Relaxed structures: Fm-3m LiH(100) on P4/nmm CaHCl(001)

9 cells of LiH(100) on 5 of CaHCl(001), with [01-1] along [120]; the film is strained by +0.6% and +0.6% in the plane and −0.1% along its normal. The learned potential PET-MAD placed the film on the substrate, for up to three pairs of terminations. DFT then relaxed up to 6 Å on each side of the interface, with the rest of the substrate held and the rest of the film rigid, and the same atoms of each slab alone.

The interface (30 Ca, 30 Cl, 111 H and 81 Li atoms), relaxed in r2SCAN+rVV10:
252
Lattice="3.8077 7.6155 0 -7.6155 3.8077 0 0 0 50.4" pbc="T T F"
Cl -5.71 3.813 6.576
Cl -1.902 3.813 6.576
Cl 1.905 3.813 6.576
Cl -1.902 7.621 6.576
Cl 1.905 7.621 6.576
Ca -3.806 1.907 7.724
Ca 0.002 1.907 7.724
Ca -3.806 5.715 7.724
Ca 0.002 5.715 7.724
Ca -3.806 9.522 7.724
H -0.001 0.002 9.033
H -1.905 1.907 9.033
H -3.809 3.809 9.033
H -0.001 3.809 9.033
H -5.713 5.715 9.033
H -1.905 5.715 9.033
H 1.902 5.715 9.033
H -3.809 7.617 9.033
H -0.001 7.617 9.033
H -1.905 9.523 9.033
Ca -5.714 3.81 10.345
Ca -1.906 3.811 10.345
Ca 1.901 3.81 10.345
Ca -1.906 7.618 10.345
Ca 1.901 7.618 10.345
Cl -3.808 1.904 11.404
Cl 0 1.904 11.404
Cl -3.808 5.712 11.404
Cl 0 5.712 11.404
Cl -3.808 9.519 11.404
Cl -5.712 3.808 13.448
Cl -1.904 3.808 13.448
Cl 1.904 3.808 13.448
Cl -1.904 7.615 13.448
Cl 1.904 7.615 13.448
Ca -3.808 1.904 14.507
Ca 0 1.904 14.507
Ca -3.808 5.712 14.507
Ca 0 5.712 14.507
Ca -3.808 9.519 14.507
H 0 0 15.83
H -1.904 1.904 15.83
H -3.808 3.808 15.83
H 0 3.808 15.83
H -5.712 5.712 15.83
H -1.904 5.712 15.83
H 1.904 5.712 15.83
H -3.808 7.615 15.83
H 0 7.615 15.83
H -1.904 9.519 15.83
Ca -5.712 3.808 17.152
Ca -1.904 3.808 17.152
Ca 1.904 3.808 17.152
Ca -1.904 7.615 17.152
Ca 1.904 7.615 17.152
Cl -3.808 1.904 18.212
Cl 0 1.904 18.212
Cl -3.808 5.712 18.212
Cl 0 5.712 18.212
Cl -3.808 9.519 18.212
Cl -5.712 3.808 20.255
Cl -1.904 3.808 20.255
Cl 1.904 3.808 20.255
Cl -1.904 7.615 20.255
Cl 1.904 7.615 20.255
Ca -3.81 1.904 21.312
Ca 0.002 1.902 21.309
Ca -3.809 5.71 21.309
Ca -0.001 5.712 21.297
Ca -3.807 9.521 21.314
H 0.001 0.003 22.619
H -1.901 1.903 22.617
H -3.811 3.805 22.617
H 0 3.813 22.611
H -5.71 5.709 22.615
H -1.9 5.713 22.61
H 1.895 5.711 22.614
H -3.807 7.614 22.618
H 0 7.609 22.613
H -1.906 9.521 22.621
Ca -5.713 3.81 23.939
Ca -1.904 3.813 23.907
Ca 1.9 3.805 23.909
Ca -1.898 7.613 23.915
Ca 1.903 7.611 23.915
Cl 0.019 1.925 25.04
Cl -3.797 5.697 25.036
Cl -3.83 9.527 25.031
Cl 0.002 9.501 25.031
Cl -0.016 5.711 25.061
H -5.939 3.907 27.819
Li -0.227 5.81 27.911
H 1.688 6.469 27.945
H -0.89 7.729 27.929
H -0.9 1.37 28.034
Li 1.004 2.023 27.975
H 0.408 3.908 27.973
Li -4.025 4.571 27.993
H -2.134 5.17 27.969
H -4.693 6.484 28.016
Li -1.491 9.62 28.019
Li -4.047 10.872 28.012
H -3.39 2.667 28.057
Li -1.508 3.269 28.096
Li -2.792 7.094 28.07
Li -5.292 8.361 28.083
Li 1.032 8.387 28.055
H -3.397 8.973 28.075
Li -0.862 1.369 29.98
Li -3.42 2.657 29.984
H -1.498 3.29 29.998
Li -5.947 3.921 29.973
Li 0.4 3.925 29.971
H -4.055 4.556 29.969
Li -2.129 5.19 29.97
H -6.581 5.808 29.965
H -0.232 5.824 29.957
Li -4.69 6.444 29.976
Li 1.658 6.457 29.969
H -2.764 7.081 29.99
Li -0.865 7.712 29.969
H 1.026 8.349 29.985
H -5.322 8.364 29.994
Li -3.399 9 29.988
H -1.503 9.638 29.976
H -4.033 10.901 29.973
H -0.869 1.377 31.963
H -3.41 2.649 31.964
Li -1.504 3.284 31.964
H -5.947 3.917 31.959
H 0.4 3.917 31.962
Li -4.044 4.554 31.964
H -2.139 5.186 31.962
Li -6.584 5.82 31.963
Li -0.235 5.821 31.962
H -4.679 6.454 31.963
H 1.669 6.456 31.961
Li -2.773 7.086 31.963
H -0.869 7.723 31.961
Li -5.315 8.359 31.964
Li 1.032 8.357 31.962
H -3.407 8.994 31.965
Li -1.504 9.629 31.964
Li -4.044 10.897 31.964
Li -0.87 1.378 33.95
Li -3.409 2.647 33.95
H -1.505 3.282 33.95
Li -5.947 3.916 33.95
Li 0.399 3.916 33.95
H -4.043 4.551 33.95
Li -2.139 5.186 33.95
H -6.582 5.82 33.95
H -0.235 5.82 33.95
Li -4.678 6.455 33.95
Li 1.669 6.455 33.95
H -2.774 7.089 33.95
Li -0.87 7.724 33.95
H -5.312 8.359 33.95
H 1.034 8.359 33.95
Li -3.408 8.993 33.95
H -1.505 9.628 33.95
H -4.043 10.897 33.95
H -0.87 1.378 35.944
H -3.409 2.647 35.944
Li -1.505 3.282 35.944
H -5.947 3.916 35.944
H 0.399 3.916 35.944
Li -4.043 4.551 35.944
H -2.139 5.186 35.944
Li -6.582 5.82 35.944
Li -0.235 5.82 35.944
H -4.678 6.455 35.944
H 1.669 6.455 35.944
Li -2.774 7.089 35.944
H -0.87 7.724 35.944
Li -5.312 8.359 35.944
Li 1.034 8.359 35.944
H -3.408 8.993 35.944
Li -1.505 9.628 35.944
Li -4.043 10.897 35.944
Li -0.87 1.378 37.938
Li -3.409 2.647 37.938
H -1.505 3.282 37.938
Li -5.947 3.916 37.938
Li 0.399 3.916 37.938
H -4.043 4.551 37.938
Li -2.139 5.186 37.938
H -6.582 5.82 37.938
H -0.235 5.82 37.938
Li -4.678 6.455 37.938
Li 1.669 6.455 37.938
H -2.774 7.089 37.938
Li -0.87 7.724 37.938
H -5.312 8.359 37.938
H 1.034 8.359 37.938
Li -3.408 8.993 37.938
H -1.505 9.628 37.938
H -4.043 10.897 37.938
H -0.87 1.378 39.932
H -3.409 2.647 39.932
Li -1.505 3.282 39.932
H -5.947 3.916 39.932
H 0.399 3.916 39.932
Li -4.043 4.551 39.932
H -2.139 5.186 39.932
Li -6.582 5.82 39.932
Li -0.235 5.82 39.932
H -4.678 6.455 39.932
H 1.669 6.455 39.932
Li -2.774 7.089 39.932
H -0.87 7.724 39.932
Li -5.312 8.359 39.932
Li 1.034 8.359 39.932
H -3.408 8.993 39.932
Li -1.505 9.628 39.932
Li -4.043 10.897 39.932
Li -0.869 1.38 41.91
Li -3.408 2.649 41.91
H -1.503 3.284 41.906
Li -5.946 3.919 41.91
Li 0.4 3.919 41.91
H -4.041 4.554 41.906
Li -2.139 5.188 41.91
H -6.58 5.823 41.906
H -0.233 5.823 41.906
Li -4.677 6.457 41.91
Li 1.669 6.457 41.91
H -2.772 7.092 41.906
Li -0.869 7.726 41.91
H -5.31 8.361 41.906
H 1.036 8.361 41.906
Li -3.408 8.996 41.91
H -1.503 9.631 41.906
H -4.041 10.9 41.906
Li -1.503 3.283 43.827
Li -4.042 4.553 43.827
Li -6.58 5.822 43.827
Li -0.234 5.822 43.827
Li -2.772 7.091 43.827
Li -5.311 8.36 43.827
Li 1.035 8.361 43.827
Li -1.503 9.63 43.827
Li -4.042 10.899 43.827
H -0.866 1.382 43.89
H -3.405 2.651 43.89
H -5.943 3.92 43.89
H 0.403 3.92 43.89
H -2.135 5.19 43.89
H -4.674 6.459 43.89
H 1.672 6.459 43.89
H -0.866 7.728 43.89
H -3.405 8.997 43.89

The strained slab of Fm-3m LiH(100) alone (81 H and 81 Li atoms), relaxed in r2SCAN+rVV10:
162
Lattice="3.8077 7.6155 0 -7.6155 3.8077 0 0 0 30.24" pbc="T T F"
H -0.869 1.38 7.158
H -3.407 2.649 7.158
Li -1.503 3.283 7.207
H -5.946 3.918 7.158
H 0.401 3.918 7.158
Li -4.042 4.553 7.207
H -2.138 5.188 7.158
Li -6.58 5.822 7.207
Li -0.234 5.822 7.207
H -4.676 6.457 7.158
H 1.67 6.457 7.158
Li -2.773 7.091 7.207
H -0.869 7.726 7.158
Li -5.311 8.36 7.207
Li 1.035 8.36 7.207
H -3.407 8.995 7.158
Li -1.503 9.63 7.207
Li -4.042 10.899 7.207
Li -0.87 1.379 9.146
Li -3.408 2.648 9.146
Li -5.947 3.917 9.146
Li 0.4 3.917 9.146
Li -2.139 5.187 9.146
Li -4.678 6.456 9.146
Li 1.669 6.456 9.146
Li -0.87 7.725 9.146
Li -3.408 8.994 9.146
H -1.504 3.283 9.151
H -4.042 4.552 9.151
H -6.581 5.821 9.151
H -0.234 5.821 9.151
H -2.773 7.091 9.151
H -5.311 8.36 9.151
H 1.035 8.36 9.151
H -1.504 9.629 9.151
H -4.042 10.898 9.151
H -0.87 1.378 11.132
H -3.408 2.647 11.132
Li -1.505 3.281 11.13
H -5.947 3.916 11.132
H 0.4 3.916 11.132
Li -4.043 4.551 11.13
H -2.139 5.186 11.132
Li -6.582 5.82 11.13
Li -0.236 5.82 11.13
H -4.677 6.455 11.132
H 1.669 6.455 11.132
Li -2.774 7.089 11.13
H -0.87 7.724 11.132
Li -5.313 8.358 11.13
Li 1.034 8.358 11.13
H -3.408 8.993 11.132
Li -1.505 9.628 11.13
Li -4.043 10.897 11.13
Li -0.871 1.376 13.109
Li -3.409 2.646 13.109
H -1.505 3.28 13.109
Li -5.948 3.915 13.109
Li 0.399 3.915 13.109
H -4.044 4.549 13.109
Li -2.14 5.184 13.109
H -6.582 5.819 13.109
H -0.236 5.819 13.109
Li -4.678 6.453 13.109
Li 1.668 6.453 13.109
H -2.775 7.088 13.109
Li -0.871 7.723 13.109
H -5.313 8.357 13.109
H 1.033 8.357 13.109
Li -3.409 8.992 13.109
H -1.505 9.626 13.109
H -4.044 10.896 13.109
H -0.871 1.376 15.103
H -3.409 2.646 15.103
Li -1.505 3.28 15.103
H -5.948 3.915 15.103
H 0.399 3.915 15.103
Li -4.044 4.549 15.103
H -2.14 5.184 15.103
Li -6.582 5.819 15.103
Li -0.236 5.819 15.103
H -4.678 6.453 15.103
H 1.668 6.453 15.103
Li -2.775 7.088 15.103
H -0.871 7.723 15.103
Li -5.313 8.357 15.103
Li 1.033 8.357 15.103
H -3.409 8.992 15.103
Li -1.505 9.626 15.103
Li -4.044 10.896 15.103
Li -0.871 1.376 17.097
Li -3.409 2.646 17.097
H -1.505 3.28 17.097
Li -5.948 3.915 17.097
Li 0.399 3.915 17.097
H -4.044 4.549 17.097
Li -2.14 5.184 17.097
H -6.582 5.819 17.097
H -0.236 5.819 17.097
Li -4.678 6.453 17.097
Li 1.668 6.453 17.097
H -2.775 7.088 17.097
Li -0.871 7.723 17.097
H -5.313 8.357 17.097
H 1.033 8.357 17.097
Li -3.409 8.992 17.097
H -1.505 9.626 17.097
H -4.044 10.896 17.097
H -0.871 1.376 19.091
H -3.409 2.646 19.091
Li -1.505 3.28 19.091
H -5.948 3.915 19.091
H 0.399 3.915 19.091
Li -4.044 4.549 19.091
H -2.14 5.184 19.091
Li -6.582 5.819 19.091
Li -0.236 5.819 19.091
H -4.678 6.453 19.091
H 1.668 6.453 19.091
Li -2.775 7.088 19.091
H -0.871 7.723 19.091
Li -5.313 8.357 19.091
Li 1.033 8.357 19.091
H -3.409 8.992 19.091
Li -1.505 9.626 19.091
Li -4.044 10.896 19.091
Li -0.87 1.378 21.069
Li -3.409 2.648 21.069
H -1.503 3.283 21.066
Li -5.947 3.917 21.069
Li 0.399 3.917 21.069
H -4.042 4.552 21.066
Li -2.139 5.186 21.069
H -6.58 5.821 21.066
H -0.234 5.821 21.066
Li -4.678 6.455 21.069
Li 1.668 6.455 21.069
H -2.772 7.091 21.066
Li -0.87 7.725 21.069
H -5.311 8.36 21.066
H 1.035 8.36 21.066
Li -3.409 8.994 21.069
H -1.503 9.629 21.066
H -4.042 10.898 21.066
H -0.867 1.38 23.05
H -3.405 2.649 23.05
Li -1.504 3.282 22.986
H -5.944 3.919 23.05
H 0.403 3.919 23.05
Li -4.042 4.551 22.986
H -2.136 5.188 23.05
Li -6.581 5.82 22.986
Li -0.234 5.82 22.986
H -4.675 6.457 23.05
H 1.672 6.457 23.05
Li -2.773 7.09 22.986
H -0.867 7.726 23.05
Li -5.311 8.359 22.986
Li 1.035 8.359 22.986
H -3.405 8.996 23.05
Li -1.504 9.628 22.986
Li -4.042 10.897 22.986
